Relaxed structures from a DFT study of an ordered monolayer of the thiol C10H5F17S (R-SH → RS* + H*, R = 1H,1H,2H,2H-perfluorodecyl, H* on a surface anion) on bare anatase TiO2(101)

They can include metastable forms, forms that only their symmetry keeps from distorting, and reference structures, such as a clean host or a free molecule. Many lattices were held, and may come from another functional. Learned potentials proposed many of the starting structures, and made any amorphous part.

A slab (20 C, 34 F, 10 H, 80 O, 2 S and 40 Ti atoms), relaxed in rev-vdW-DF2 with the first 30 atoms held:
186
Lattice="-7.5501 -10.2475 0 5.6626 -5.1237 0 0 0 48" pbc="T T F"
O -1.89 -13.846 1
O -3.777 -8.722 1
O -0.002 -8.722 1
O -1.89 -3.598 1
O 1.886 -3.598 1
O -3.777 -11.744 1.66
O -0.002 -11.744 1.66
O -1.889 -6.62 1.66
O 1.886 -6.62 1.66
O -0.002 -1.496 1.66
Ti -1.889 -12.252 1.878
Ti -3.776 -7.128 1.878
Ti -0.001 -7.128 1.878
Ti 3.774 -7.128 1.878
Ti 1.886 -2.004 1.878
Ti -1.89 -15.026 2.408
O -5.664 -10.288 2.402
O -1.889 -10.288 2.402
Ti -3.777 -9.903 2.408
Ti -0.002 -9.903 2.408
O -3.777 -5.164 2.402
O -0.002 -5.164 2.402
O 3.773 -5.164 2.402
Ti -1.89 -4.779 2.408
Ti 1.885 -4.779 2.408
O -1.889 -13.2 3.378
O -3.776 -8.077 3.378
O -0.002 -8.077 3.378
O -1.889 -2.953 3.378
O 1.886 -2.953 3.378
O -3.774 -10.338 4.472
O -0.003 -10.34 4.476
O -1.89 -5.213 4.471
O 1.888 -5.214 4.47
O -0.001 -0.093 4.477
Ti -1.886 -13.722 5.336
Ti -3.778 -8.587 5.337
Ti -0.002 -8.597 5.338
Ti -1.888 -3.462 5.337
Ti 1.889 -3.463 5.338
O -3.775 -13.305 5.391
O -5.664 -8.183 5.393
O -1.889 -8.181 5.391
O 1.885 -8.181 5.392
O -0.001 -3.058 5.395
O -5.663 -11.809 5.98
O -1.888 -11.81 5.983
Ti -3.771 -11.423 6.032
O -3.777 -6.684 5.977
O -0.002 -6.682 5.975
O 3.774 -6.684 5.978
Ti -1.887 -6.298 6.03
Ti 1.883 -6.299 6.031
Ti -0.002 -11.426 6.05
Ti 0.001 -1.182 6.052
O -1.884 -14.758 6.892
O -3.778 -9.633 6.888
O -0.002 -9.636 6.89
O -1.889 -4.507 6.889
O 1.887 -4.507 6.887
O -3.779 -11.851 8.012
O 0 -11.858 8.032
O -1.896 -6.726 8.009
O 1.888 -6.724 8.01
O -0.002 -1.61 8.03
Ti -1.885 -15.198 8.86
Ti -3.78 -10.057 8.859
Ti -0.003 -10.08 8.865
O -5.664 -9.679 8.937
O -1.889 -9.677 8.922
O 1.884 -9.677 8.925
Ti -1.893 -4.931 8.855
Ti 1.886 -4.932 8.859
O -0.003 -4.554 8.93
O 3.776 -4.549 8.918
O -1.886 -13.305 9.522
O -3.776 -8.185 9.521
O -0.003 -8.176 9.49
O -1.894 -3.06 9.519
O 1.886 -3.058 9.519
Ti -3.771 -12.901 9.557
Ti -5.668 -7.782 9.616
Ti -1.887 -7.777 9.552
Ti 1.877 -7.772 9.556
Ti -0.004 -2.665 9.613
O -3.767 -11.141 10.426
O -0.003 -11.137 10.44
O -1.895 -6.019 10.424
O 1.891 -6.015 10.425
O -0.003 -0.889 10.434
O -3.777 -13.385 11.52
O -1.866 -8.262 11.519
O 1.843 -8.259 11.516
O -5.656 -8.272 11.572
O -0.012 -3.144 11.558
Ti -3.759 -11.538 12.449
Ti -1.894 -6.407 12.443
Ti 0.003 -11.587 12.489
O -5.653 -11.15 12.464
O -1.876 -11.165 12.471
Ti 1.887 -6.416 12.463
O 3.773 -6.05 12.481
O -3.785 -6.042 12.471
O -0.007 -6.022 12.472
Ti 0.002 -1.313 12.453
Ti -1.866 -9.191 13.042
Ti 1.859 -9.195 13.033
Ti 3.777 -4.07 13.041
Ti -5.665 -9.243 13.144
O -1.906 -14.829 13.245
O -1.923 -4.572 13.236
Ti -0.002 -4.09 13.151
O -3.741 -9.715 13.267
O -0.004 -9.726 13.314
O 1.901 -4.59 13.262
O -3.776 -12.702 13.923
O -1.88 -7.574 13.92
O 1.881 -7.586 13.921
O 0.044 -2.425 13.936
O 0.01 -12.705 13.959
H -0.643 -6.317 15.34
H -4.652 -11.222 15.47
H -1.675 -2.417 15.578
S -5.69 -10.369 15.68
S -0.06 -5.13 15.661
H -3.988 -8.664 15.997
H -2.423 -4.678 15.981
H -0.561 -12.674 16.056
F 3.316 -5.298 16.484
C -1.505 -4.381 16.508
C -1.345 -2.856 16.53
C -4.792 -9.078 16.623
H -0.291 -2.567 16.677
F -0.513 -10.03 16.918
C -5.821 -8.001 16.978
F -4.065 -6.398 17.232
H -0.995 -13.557 17.549
H -4.366 -9.54 17.525
F 2.176 -7.65 17.535
H -1.533 -4.799 17.525
C 3.521 -7.359 17.655
C 3.652 -5.805 17.716
C 0.449 -12.025 17.818
F -3.965 -13.239 17.919
C -0.527 -10.819 18.041
F 4.967 -5.496 17.956
F -1.796 -11.319 18.184
F 1.486 -5.054 18.367
F -0.419 -7.689 18.484
C 2.781 -5.078 18.8
F 1.243 -2.326 18.774
F -1.722 -2.742 18.872
F -2.282 -8.794 18.967
F -4.845 -7.39 19.059
C 3.228 -3.597 19.093
C -0.206 -9.936 19.29
F 1.129 -9.664 19.295
C -0.989 -8.575 19.352
F -6.216 -9.938 19.624
F -3.947 -11.134 19.827
F -2.354 -6.2 19.847
C 2.092 -2.742 19.763
F -3.239 -13.865 19.922
F 2.839 -5.77 19.973
F -0.524 -10.652 20.412
C -4.949 -11.726 20.542
F -0.302 -5.679 20.494
F 1.407 -3.524 20.642
C -6.075 -10.657 20.776
C -1.002 -7.941 20.789
C -1.404 -6.422 20.802
F 0.296 -1.035 21.06
F 0.243 -8.059 21.336
F -2.528 -3.772 21.325
F -1.89 -8.636 21.556
F -4.451 -12.126 21.746
F -4.557 -9.105 21.783
F -1.043 -13.772 21.872
C -5.789 -9.641 21.927
C -1.972 -5.943 22.182
F -3.26 -6.375 22.296
C -1.972 -4.393 22.387
F -0.716 -3.929 22.562
F -5.876 -10.241 23.132
F -1.224 -6.489 23.187
F -2.695 -4.099 23.491

A slab (20 C, 34 F, 10 H, 80 O, 2 S and 40 Ti atoms), relaxed in rev-vdW-DF2 with the first 30 atoms held:
186
Lattice="-7.5501 -10.2475 0 5.6626 -5.1237 0 0 0 48" pbc="T T F"
O -1.89 -13.846 1
O -3.777 -8.722 1
O -0.002 -8.722 1
O -1.89 -3.598 1
O 1.886 -3.598 1
O -3.777 -11.744 1.66
O -0.002 -11.744 1.66
O -1.889 -6.62 1.66
O 1.886 -6.62 1.66
O -0.002 -1.496 1.66
Ti -1.889 -12.252 1.878
Ti -3.776 -7.128 1.878
Ti -0.001 -7.128 1.878
Ti 3.774 -7.128 1.878
Ti 1.886 -2.004 1.878
Ti -1.89 -15.026 2.408
O -5.664 -10.288 2.402
O -1.889 -10.288 2.402
Ti -3.777 -9.903 2.408
Ti -0.002 -9.903 2.408
O -3.777 -5.164 2.402
O -0.002 -5.164 2.402
O 3.773 -5.164 2.402
Ti -1.89 -4.779 2.408
Ti 1.885 -4.779 2.408
O -1.889 -13.2 3.378
O -3.776 -8.077 3.378
O -0.002 -8.077 3.378
O -1.889 -2.953 3.378
O 1.886 -2.953 3.378
O -3.776 -10.343 4.488
O -0.007 -10.335 4.475
O -1.886 -5.211 4.472
O 1.885 -5.216 4.485
O -0.001 -0.089 4.475
Ti -1.896 -13.708 5.336
Ti -3.777 -8.624 5.331
Ti -0.005 -8.578 5.325
Ti -1.884 -3.459 5.337
Ti 1.889 -3.477 5.317
O -3.78 -13.303 5.399
O -5.665 -8.179 5.389
O -1.889 -8.181 5.394
O 1.884 -8.177 5.392
O 0.002 -3.057 5.396
O -5.665 -11.806 5.988
O -1.889 -11.809 5.988
Ti 0.004 -11.438 6.029
O -3.778 -6.679 5.975
O -0.004 -6.683 5.981
O 3.775 -6.685 5.984
Ti -1.903 -6.299 6.033
Ti 0.007 -1.173 6.042
Ti -3.781 -11.438 6.11
Ti 1.886 -6.321 6.084
O -1.892 -14.746 6.891
O -3.779 -9.62 6.9
O 0.013 -9.625 6.889
O -1.904 -4.497 6.889
O 1.897 -4.499 6.892
O -0.007 -11.839 8.024
O -1.893 -6.706 8.01
O -0.012 -1.583 8.021
O -3.776 -11.837 8.058
O 1.885 -6.715 8.051
Ti -0.005 -10.008 8.806
Ti 1.894 -4.921 8.805
Ti -1.904 -15.152 8.861
Ti -3.774 -10.095 8.869
O -5.663 -9.644 8.924
O -1.888 -9.648 8.918
Ti -1.879 -4.898 8.854
O 0.003 -4.514 8.911
O 1.883 -9.653 8.97
O 3.771 -4.531 8.961
O -3.781 -8.152 9.533
O -0.004 -8.162 9.524
O -1.891 -3.037 9.543
O 1.888 -3.029 9.527
O -1.891 -13.29 9.552
Ti -5.657 -7.783 9.56
Ti -1.909 -7.75 9.555
Ti 0.018 -2.624 9.572
Ti 1.884 -7.799 9.708
Ti -3.784 -12.917 9.761
O -0.009 -11.105 10.422
O -1.868 -5.982 10.415
O 1.882 -5.949 10.428
O 0.029 -0.855 10.427
O -3.765 -11.086 10.459
O -1.908 -8.209 11.52
O -0.011 -3.075 11.537
O -3.801 -13.318 11.632
O -5.688 -8.203 11.593
O 1.871 -8.144 11.644
Ti 0.002 -11.385 12.313
Ti 1.913 -6.314 12.318
Ti -1.857 -6.363 12.438
O 0.002 -5.964 12.442
O -3.756 -5.904 12.424
O 3.79 -5.899 12.415
Ti -3.758 -11.563 12.497
O -1.874 -11.118 12.484
O -5.658 -11.046 12.48
Ti -0.034 -1.214 12.458
Ti -1.916 -9.132 13.049
Ti -5.632 -9.201 13.083
Ti 0.017 -4.003 13.065
O -0.021 -9.638 13.206
O -3.761 -9.633 13.28
O 1.855 -4.516 13.278
O -1.855 -14.771 13.375
Ti 1.928 -9.267 13.364
O -1.855 -4.557 13.366
Ti 3.775 -4.087 13.46
O -1.887 -7.514 13.903
O -0.032 -2.377 13.916
O -3.729 -12.574 14.012
O 0.11 -12.572 13.988
O 2.025 -7.39 13.99
H -5.063 -6.972 14.718
H 2.43 -6.91 14.775
F -5.335 -10.203 15.503
S 1.51 -10.107 15.563
S 3.394 -5.092 15.61
H -2.055 -6.177 15.688
H -0.17 -1.114 15.689
H -1.651 -13.825 15.86
H -1.312 -3.806 16.123
C -2.624 -5.543 16.381
C 4.992 -5.526 16.36
F -2.72 -9.108 16.503
C -1.634 -14.58 16.661
C -5.885 -9.989 16.789
C -1.755 -4.411 16.934
F -4.868 -7.853 17.001
F 0.101 -5.891 16.969
H -2.967 -6.175 17.213
H 4.762 -6.055 17.297
F 1.101 -3.472 17.342
F -5.887 -11.203 17.42
F -3.363 -11.006 17.437
H -1.919 -14.076 17.596
C -3.381 -9.651 17.574
C -4.871 -9.107 17.555
H -2.34 -3.736 17.577
C -0.632 -5.018 17.754
F -0.523 -8.647 17.979
F -0.864 -10.809 18.378
C 0.363 -3.993 18.366
F 3.45 -3.853 18.673
C -1.075 -9.539 18.845
F -5.334 -8.992 18.838
F -1.147 -5.754 18.809
C -2.623 -9.283 18.896
F -0.356 -2.974 18.946
F 1.741 -5.82 19.046
F -2.836 -7.957 19.146
F 1.711 -8.536 19.382
C 1.325 -4.585 19.454
F 1.519 -10.736 19.622
C 2.602 -3.726 19.74
F -3.158 -10.024 19.91
F 2.251 -2.416 19.867
F -2.031 -15.005 20.214
C 1.202 -9.527 20.171
C -0.357 -9.4 20.236
F -2.481 -12.841 20.455
F 0.634 -4.712 20.628
F -0.671 -8.182 20.768
C -2.651 -14.079 21.008
C 3.367 -4.17 21.047
F -0.816 -10.38 21.069
F 3.243 -5.519 21.214
F -2.395 -4.436 21.326
C 1.94 -9.427 21.548
F -5.562 -8.087 21.555
F -5.644 -10.251 21.96
F 1.716 -8.227 22.126
F 2.799 -3.541 22.116
C -1.964 -14.084 22.414
F 1.543 -10.405 22.39
C -6.064 -9.038 22.377
F -2.305 -12.937 23.067
F 5.139 -4.909 23.131
F -5.592 -8.825 23.626
